Relaxed structures from a DFT study of Ag on Pt's site in free-standing monolayer 1T-PtS2

They can include metastable forms and reference structures, such as a clean host or a free molecule. Learned potentials proposed many of the starting structures, and made any amorphous part.

A slab (AgPt24S50, charge +1, net moment 2 μB), relaxed in HSE06:
75
Lattice="17.6268 0 0 -8.8134 15.2653 0 0 0 18" pbc="T T F"
S 15.571 1.187 7.514
S 12.293 1.026 7.707
S 0.021 4.074 7.726
S 10.547 4.088 7.744
S 14.071 4.107 7.708
S 5.296 13.21 7.725
S 1.817 0.992 7.811
S 5.257 1.003 7.82
S 8.796 1.012 7.772
S 3.527 4.058 7.788
S 7.031 4.067 7.78
S -1.763 7.133 7.761
S 1.767 7.126 7.768
S 5.285 7.125 7.778
S 8.807 7.143 7.781
S 12.335 7.142 7.772
S -3.521 10.188 7.805
S 0 10.177 7.782
S 3.525 10.172 7.767
S 7.062 10.181 7.788
S 10.573 10.211 7.82
S -1.77 13.221 7.805
S 1.754 13.226 7.76
S 8.863 13.196 7.81
S -5.27 13.219 7.852
Pt 14.086 0.024 8.898
Pt 12.318 3.065 8.94
Pt 15.835 3.055 8.898
Ag -0.001 0.001 9.001
Pt 7.054 -0.001 9.02
Pt 10.573 0.001 8.979
Pt 1.765 3.057 9
Pt 5.284 3.052 9.024
Pt 8.805 3.056 8.989
Pt -3.528 6.109 8.979
Pt 0.002 6.102 8.975
Pt 3.525 6.105 8.999
Pt 7.047 6.108 9
Pt 10.569 6.112 8.989
Pt -5.285 9.157 9.02
Pt -1.755 9.153 9.009
Pt 1.767 9.157 8.998
Pt 5.289 9.16 8.999
Pt 8.812 9.163 9.024
Pt 0.009 12.209 9.009
Pt 3.53 12.213 8.974
Pt 7.048 12.208 9
Pt -7.021 12.211 9.102
Pt -3.504 12.2 9.059
Pt -5.272 15.241 9.102
S 14.083 2.046 10.148
S 7.059 2.039 10.238
S 10.583 2.045 10.193
S -0.049 2.072 10.191
S -1.759 5.054 10.18
S 1.751 5.084 10.211
S 5.288 5.093 10.231
S 8.814 5.088 10.216
S 12.334 5.078 10.194
S -3.521 8.123 10.227
S 0.006 8.123 10.218
S 3.529 8.14 10.22
S 7.047 8.139 10.231
S 10.577 8.132 10.238
S 1.782 11.198 10.218
S 5.286 11.206 10.211
S 0.018 14.253 10.227
S 3.557 14.262 10.179
S 6.995 14.272 10.191
S 3.518 2.055 10.274
S -5.257 11.159 10.292
S -1.733 11.178 10.255
S 8.792 11.191 10.274
S -3.479 14.239 10.292
S -6.756 14.078 10.486

A slab (AgPt24S50, net moment 1 μB), relaxed in HSE06:
75
Lattice="17.6268 0 0 -8.8134 15.2653 0 0 0 18" pbc="T T F"
S 15.688 1.119 7.635
S 1.821 1.009 7.79
S 5.29 1.02 7.785
S 8.808 1.021 7.771
S 12.312 1.024 7.752
S 0.005 4.076 7.758
S 3.528 4.064 7.782
S 7.044 4.073 7.779
S 10.56 4.08 7.763
S 14.083 4.092 7.752
S -1.764 7.127 7.771
S 1.766 7.124 7.77
S 5.287 7.124 7.779
S 8.808 7.129 7.779
S 12.333 7.127 7.771
S -3.521 10.177 7.788
S 0.002 10.176 7.776
S 3.528 10.174 7.77
S 7.058 10.178 7.782
S 10.575 10.174 7.785
S -5.273 13.221 7.813
S -1.761 13.226 7.788
S 1.759 13.23 7.771
S 5.286 13.223 7.759
S 8.851 13.184 7.791
Ag 0 0 8.999
Pt 7.056 -0.001 9.008
Pt 10.571 0.002 8.994
Pt 14.078 0.013 8.963
Pt 1.766 3.058 9
Pt 5.289 3.053 9.011
Pt 8.808 3.056 8.997
Pt 12.325 3.061 8.977
Pt 15.841 3.068 8.963
Pt -3.529 6.11 8.994
Pt 0 6.107 8.991
Pt 3.525 6.105 9.001
Pt 7.048 6.108 9.004
Pt 10.571 6.109 8.997
Pt -5.284 9.155 9.008
Pt -1.758 9.156 9.005
Pt 1.766 9.157 8.997
Pt 5.289 9.161 9.001
Pt 8.814 9.158 9.011
Pt -7.028 12.198 9.04
Pt -3.511 12.204 9.026
Pt 0.005 12.209 9.005
Pt 3.525 12.212 8.991
Pt 7.048 12.207 9.001
Pt -5.264 15.253 9.039
S 3.528 2.042 10.243
S 7.054 2.035 10.23
S 10.574 2.039 10.214
S 14.086 2.044 10.19
S -0.037 2.08 10.209
S -1.761 5.092 10.217
S 1.756 5.087 10.219
S 5.286 5.091 10.232
S 8.811 5.09 10.225
S 12.335 5.088 10.214
S -3.52 8.139 10.231
S 0.006 8.137 10.223
S 3.527 8.141 10.222
S 7.047 8.142 10.232
S 10.578 8.138 10.231
S -1.746 11.185 10.239
S 1.77 11.192 10.223
S 5.286 11.201 10.219
S 8.809 11.189 10.244
S 0.005 14.244 10.231
S 3.524 14.245 10.217
S 6.993 14.257 10.21
S -5.269 11.174 10.251
S -3.498 14.242 10.25
S -6.877 14.147 10.365

A slab (AgPt24S50, net moment 1 μB), relaxed in HSE06:
75
Lattice="17.6268 0 0 -8.8134 15.2653 0 0 0 18" pbc="T T F"
S 8.815 13.028 7.638
S 5.283 1.023 7.783
S 8.813 1.016 7.778
S 12.343 1.023 7.78
S 1.782 1.07 7.792
S 15.846 1.071 7.789
S 0.001 4.089 7.808
S 3.529 4.071 7.783
S 7.049 4.064 7.778
S 10.577 4.064 7.776
S 14.098 4.072 7.781
S -1.761 7.128 7.786
S 1.761 7.128 7.786
S 5.289 7.118 7.77
S 8.813 7.106 7.763
S 12.338 7.119 7.77
S -3.523 10.174 7.772
S 0 10.18 7.776
S 3.524 10.173 7.771
S 7.043 10.15 7.753
S 10.585 10.151 7.754
S -5.281 13.23 7.76
S -1.761 13.233 7.771
S 1.761 13.233 7.769
S 5.282 13.23 7.758
Ag 0 0 9
Pt 3.53 0 9.001
Pt 7.049 0 9.001
Pt 10.578 0 8.999
Pt 14.097 0 8.998
Pt 8.813 3.05 9.002
Pt -1.764 3.081 9.035
Pt 1.764 3.08 9.036
Pt 5.289 3.054 9.01
Pt 12.338 3.054 9.007
Pt -3.527 6.112 9.005
Pt 0 6.122 9.022
Pt 3.527 6.112 9.006
Pt 7.051 6.1 8.996
Pt 10.576 6.101 8.996
Pt 8.814 9.143 8.978
Pt -5.286 9.153 8.995
Pt -1.762 9.165 9.004
Pt 1.763 9.165 9.004
Pt 5.287 9.154 8.994
Pt -3.524 12.211 8.993
Pt 0 12.215 8.998
Pt 3.525 12.212 8.99
Pt 7.05 12.185 8.964
Pt 10.578 12.185 8.965
S 3.531 2.035 10.242
S 7.053 2.033 10.231
S 10.575 2.033 10.229
S 14.095 2.035 10.239
S -1.771 5.114 10.246
S 1.771 5.115 10.247
S 5.29 5.092 10.229
S 8.814 5.086 10.224
S 12.337 5.091 10.228
S -3.524 8.147 10.23
S 3.525 8.147 10.23
S 7.053 8.138 10.214
S 10.574 8.137 10.215
S 0 8.16 10.238
S -5.284 11.194 10.219
S -1.763 11.201 10.224
S 1.765 11.202 10.223
S 5.284 11.194 10.217
S 8.813 11.176 10.192
S -7.032 14.195 10.21
S -3.529 14.242 10.22
S 0.001 14.249 10.222
S 3.53 14.243 10.217
S 7.032 14.195 10.207
S -0.001 2.238 10.362

A slab (AgPt24S50, charge -1), relaxed in HSE06:
75
Lattice="17.6268 0 0 -8.8134 15.2653 0 0 0 18" pbc="T T F"
S 15.529 1.211 7.51
S 12.292 1.027 7.736
S 0.006 4.071 7.747
S 14.07 4.107 7.736
S 5.291 13.225 7.748
S 1.83 0.979 7.825
S 5.297 1.03 7.786
S 8.809 1.032 7.765
S 3.532 4.058 7.79
S 7.04 4.077 7.789
S 10.546 4.088 7.759
S -1.77 7.126 7.763
S 1.772 7.119 7.757
S 5.291 7.122 7.783
S 8.803 7.13 7.789
S 12.324 7.12 7.764
S -3.523 10.178 7.792
S 0.005 10.174 7.763
S 3.534 10.171 7.758
S 7.065 10.178 7.79
S 10.57 10.163 7.786
S -5.269 13.219 7.847
S -1.762 13.228 7.793
S 1.757 13.235 7.764
S 8.881 13.193 7.826
Pt 14.067 0.024 8.931
Pt 15.826 3.071 8.931
Ag 0 0 8.999
Pt 10.567 0.003 8.99
Pt 1.759 3.047 9
Pt 5.286 3.051 9.023
Pt 8.805 3.058 9.002
Pt 12.319 3.064 8.959
Pt 0 6.103 8.977
Pt 3.523 6.102 9
Pt 7.045 6.109 9.016
Pt 10.568 6.111 9.001
Pt 14.094 6.113 8.989
Pt -5.281 9.152 9.01
Pt -1.754 9.154 8.998
Pt 1.768 9.156 8.984
Pt 5.291 9.164 9
Pt 8.814 9.162 9.023
Pt -3.506 12.201 9.041
Pt 0.008 12.207 8.998
Pt 3.528 12.214 8.978
Pt 7.054 12.218 9
Pt -1.753 15.262 9.011
Pt -7.013 12.194 9.069
Pt -5.253 15.242 9.069
S 7.057 2.031 10.237
S 10.576 2.038 10.208
S 14.083 2.046 10.153
S -0.067 2.071 10.173
S -1.757 5.102 10.214
S 1.749 5.088 10.211
S 5.28 5.094 10.242
S 8.809 5.091 10.236
S 12.337 5.088 10.207
S -3.511 8.145 10.235
S 0.011 8.135 10.21
S 3.523 8.143 10.217
S 7.042 8.146 10.242
S 10.583 8.139 10.236
S -1.732 11.177 10.24
S 1.773 11.188 10.211
S 5.281 11.207 10.211
S 0.004 14.233 10.236
S 3.516 14.236 10.215
S 6.984 14.287 10.175
S 3.523 2.041 10.253
S -5.256 11.158 10.264
S 8.808 11.194 10.253
S -3.478 14.238 10.264
S -6.716 14.055 10.49

A slab (AgPt24S50, charge +1), relaxed in rev-vdW-DF2:
75
Lattice="17.756 0 0 -8.878 15.3771 0 0 0 18" pbc="T T F"
S 1.824 1.053 7.737
S 15.933 1.053 7.737
S 0 4.113 7.749
S 7.101 4.1 7.746
S 10.655 4.1 7.745
S 8.878 7.177 7.746
S -5.315 13.32 7.749
S 5.315 13.321 7.747
S 8.879 13.272 7.737
S 5.327 1.024 7.755
S 8.877 1.019 7.753
S 12.429 1.025 7.754
S 3.551 4.101 7.755
S 14.206 4.1 7.754
S -1.774 7.181 7.76
S 1.774 7.181 7.761
S 5.321 7.178 7.754
S 12.434 7.179 7.753
S -3.546 10.251 7.76
S 0 10.252 7.767
S 3.546 10.251 7.76
S 7.102 10.251 7.753
S 10.655 10.252 7.754
S -1.772 13.323 7.761
S 1.772 13.323 7.76
Ag 0 0 9
Pt 3.566 0 9.001
Pt 7.104 0 9.001
Pt 10.652 0 9
Pt 14.19 0 9
Pt -1.782 3.088 9.001
Pt 1.783 3.088 9.001
Pt 5.332 3.079 8.998
Pt 8.878 3.076 8.991
Pt 12.424 3.079 8.997
Pt -3.552 6.152 9
Pt 0 6.157 9.004
Pt 3.552 6.153 9.001
Pt 7.103 6.151 8.992
Pt 10.653 6.151 8.992
Pt -5.326 9.225 9.001
Pt -1.775 9.227 9.01
Pt 1.775 9.227 9.01
Pt 5.326 9.225 9
Pt 8.878 9.22 8.997
Pt -7.095 12.289 9
Pt -3.545 12.298 9.005
Pt 0 12.301 9.011
Pt 3.546 12.299 9.003
Pt 7.096 12.289 8.998
S 7.105 2.055 10.242
S 10.651 2.054 10.241
S -1.776 5.126 10.247
S 1.776 5.126 10.247
S 5.332 5.126 10.242
S 8.878 5.125 10.235
S 12.424 5.126 10.241
S -3.556 8.198 10.248
S 3.557 8.199 10.249
S 7.105 8.196 10.241
S 10.652 8.196 10.241
S -5.327 11.276 10.247
S 5.328 11.277 10.245
S -3.551 14.352 10.247
S 0 14.358 10.248
S 3.551 14.352 10.246
S 0 2.105 10.263
S 3.562 2.057 10.253
S 14.193 2.056 10.252
S 0 8.199 10.256
S -1.777 11.277 10.257
S 1.778 11.278 10.256
S 8.878 11.264 10.252
S -7.055 14.324 10.263
S 7.054 14.324 10.262

A slab (AgPt24S50, net moment 1 μB), relaxed in rev-vdW-DF2:
75
Lattice="17.756 0 0 -8.878 15.3771 0 0 0 18" pbc="T T F"
S 15.811 1.123 7.627
S 12.406 1.03 7.737
S 0.003 4.106 7.74
S 10.64 4.108 7.745
S 14.188 4.118 7.737
S 5.324 13.321 7.742
S 1.836 1.02 7.763
S 5.329 1.028 7.761
S 8.874 1.029 7.751
S 3.554 4.095 7.761
S 7.097 4.103 7.758
S -1.778 7.179 7.753
S 1.779 7.176 7.751
S 5.326 7.177 7.759
S 8.873 7.18 7.759
S 12.424 7.178 7.752
S 3.553 10.249 7.751
S 10.652 10.247 7.763
S -3.548 10.25 7.767
S 0.002 10.25 7.757
S 7.109 10.252 7.762
S -5.312 13.318 7.784
S -1.773 13.324 7.767
S 1.772 13.327 7.753
S 8.913 13.276 7.765
Ag 0 0 8.998
Pt 7.108 -0.001 9.007
Pt 10.648 0.001 8.996
Pt 14.184 0.011 8.971
Pt 1.778 3.08 8.999
Pt 5.328 3.076 9.009
Pt 8.874 3.078 8.998
Pt 12.417 3.083 8.982
Pt 15.961 3.089 8.97
Pt 3.55 6.149 9.001
Pt -3.555 6.155 8.996
Pt 0 6.152 8.992
Pt 7.1 6.152 9.003
Pt 10.649 6.153 8.998
Pt -5.323 9.222 9.008
Pt -1.771 9.224 9.005
Pt 1.778 9.225 8.999
Pt 5.328 9.228 9.001
Pt 8.879 9.225 9.01
Pt -7.083 12.289 9.032
Pt -3.539 12.294 9.021
Pt 0.004 12.299 9.005
Pt 3.55 12.301 8.993
Pt 7.1 12.297 9.001
Pt -5.306 15.367 9.03
S -0.034 2.099 10.234
S 7.106 2.05 10.25
S 10.651 2.053 10.237
S 14.19 2.059 10.218
S -1.774 5.13 10.24
S 1.769 5.124 10.239
S 8.876 5.127 10.246
S 12.426 5.127 10.237
S 0.005 8.197 10.244
S 3.553 8.2 10.243
S 1.782 11.274 10.244
S 5.325 11.283 10.241
S 3.549 14.349 10.241
S 7.044 14.358 10.235
S 3.553 2.056 10.259
S 5.325 5.128 10.251
S -3.546 8.199 10.252
S 7.099 8.201 10.252
S 10.656 8.198 10.25
S -5.311 11.26 10.267
S -1.762 11.269 10.258
S 8.875 11.271 10.261
S -3.529 14.347 10.266
S 0.004 14.349 10.252
S -6.935 14.256 10.373

A slab (AgPt24S50, charge -1, net moment 2 μB), relaxed in rev-vdW-DF2:
75
Lattice="17.756 0 0 -8.878 15.3771 0 0 0 18" pbc="T T F"
S 8.877 1.034 7.75
S 12.415 1.034 7.749
S 1.892 1.092 7.702
S 15.865 1.093 7.701
S 14.19 4.108 7.749
S 5.334 7.171 7.75
S 12.421 7.172 7.75
S 7.104 10.234 7.748
S 10.653 10.234 7.749
S 0 10.252 7.749
S 8.878 13.192 7.7
S 5.34 1.034 7.75
S 0 4.107 7.762
S 3.566 4.108 7.751
S 7.107 4.103 7.757
S 10.648 4.103 7.756
S -1.78 7.177 7.754
S 1.78 7.177 7.755
S 8.878 7.17 7.756
S -3.552 10.248 7.754
S 3.553 10.247 7.754
S -5.321 13.323 7.761
S -1.773 13.33 7.755
S 1.773 13.33 7.753
S 5.321 13.324 7.759
Ag 0 0 9.001
Pt 3.568 0 9.001
Pt 7.107 0 9.001
Pt 10.649 0 9
Pt 14.187 0 8.999
Pt -1.785 3.091 9.001
Pt 1.785 3.091 9.001
Pt 5.331 3.077 9.001
Pt 8.878 3.076 9.003
Pt 12.425 3.078 9
Pt -3.554 6.155 9
Pt 0 6.156 9.001
Pt 3.554 6.155 9.001
Pt 7.103 6.15 9.004
Pt 10.653 6.15 9.003
Pt -5.324 9.222 9
Pt -1.774 9.227 8.998
Pt 1.775 9.227 8.998
Pt 5.324 9.222 9
Pt 8.878 9.221 9
Pt -7.093 12.286 9
Pt -3.547 12.299 9.001
Pt 0 12.301 8.998
Pt 3.547 12.3 8.999
Pt 7.094 12.286 8.998
S 7.105 2.047 10.247
S 10.651 2.047 10.247
S 3.557 2.053 10.241
S 14.199 2.053 10.239
S 5.325 5.13 10.248
S 12.431 5.129 10.247
S 0 8.207 10.245
S 7.098 8.201 10.247
S 10.658 8.201 10.247
S -1.77 11.274 10.246
S 1.771 11.274 10.245
S 5.313 11.27 10.249
S 8.878 11.27 10.239
S 3.538 14.343 10.25
S 0 2.185 10.3
S -1.775 5.143 10.251
S 1.775 5.143 10.252
S 8.878 5.125 10.253
S -3.543 8.206 10.252
S 3.544 8.206 10.252
S -5.312 11.269 10.251
S -6.986 14.284 10.299
S -3.538 14.343 10.252
S 0 14.343 10.252
S 6.986 14.285 10.298

A slab (AgPt24S50, charge -2, net moment 1 μB), relaxed in rev-vdW-DF2:
75
Lattice="17.756 0 0 -8.878 15.3771 0 0 0 18" pbc="T T F"
S 15.712 1.18 7.57
S 8.876 1.046 7.736
S 12.402 1.039 7.726
S 1.896 1.054 7.736
S 0.002 4.1 7.746
S 10.635 4.112 7.746
S 14.179 4.118 7.725
S -1.785 7.177 7.747
S 1.785 7.172 7.744
S 5.338 7.17 7.748
S 12.41 7.168 7.736
S 0.003 10.25 7.738
S 3.559 10.245 7.744
S 8.912 13.207 7.738
S 1.77 13.334 7.747
S 5.328 13.325 7.748
S 5.337 1.037 7.754
S 3.565 4.096 7.754
S 7.1 4.105 7.763
S 8.872 7.177 7.763
S -3.554 10.247 7.764
S 7.114 10.242 7.756
S 10.648 10.237 7.755
S -5.316 13.32 7.795
S -1.773 13.331 7.764
Ag -0.001 0 8.998
Pt 10.641 0.002 8.992
Pt 14.178 0.012 8.966
Pt 1.778 3.079 8.998
Pt 5.327 3.074 9.011
Pt 8.874 3.079 9.002
Pt 12.418 3.082 8.977
Pt 15.957 3.093 8.965
Pt -0.001 6.15 8.986
Pt 3.552 6.153 8.998
Pt 7.1 6.152 9.009
Pt 10.648 6.153 9.002
Pt 14.197 6.161 8.992
Pt -5.319 9.217 9.006
Pt -1.77 9.224 8.995
Pt 1.778 9.225 8.987
Pt 5.326 9.224 8.999
Pt 8.879 9.227 9.012
Pt -7.079 12.284 9.034
Pt -3.54 12.296 9.02
Pt 0.005 12.298 8.995
Pt 3.551 12.303 8.987
Pt 7.1 12.298 9
Pt -5.3 15.366 9.033
Pt -1.763 15.375 9.005
S 10.651 2.047 10.234
S 14.193 2.057 10.203
S -1.77 5.141 10.243
S 1.764 5.135 10.242
S 12.431 5.13 10.234
S 0.006 8.201 10.234
S 3.54 8.207 10.25
S 1.778 11.272 10.235
S 5.313 11.281 10.244
S 3.541 14.34 10.244
S 7.108 2.043 10.251
S 3.55 2.053 10.251
S -0.035 2.17 10.261
S 5.319 5.132 10.253
S 8.875 5.127 10.259
S -3.532 8.21 10.262
S 7.093 8.204 10.254
S 10.663 8.2 10.251
S -5.301 11.26 10.273
S -1.757 11.266 10.251
S 8.876 11.276 10.252
S -3.523 14.338 10.272
S 0.002 14.331 10.262
S 6.982 14.323 10.262
S -6.833 14.197 10.43
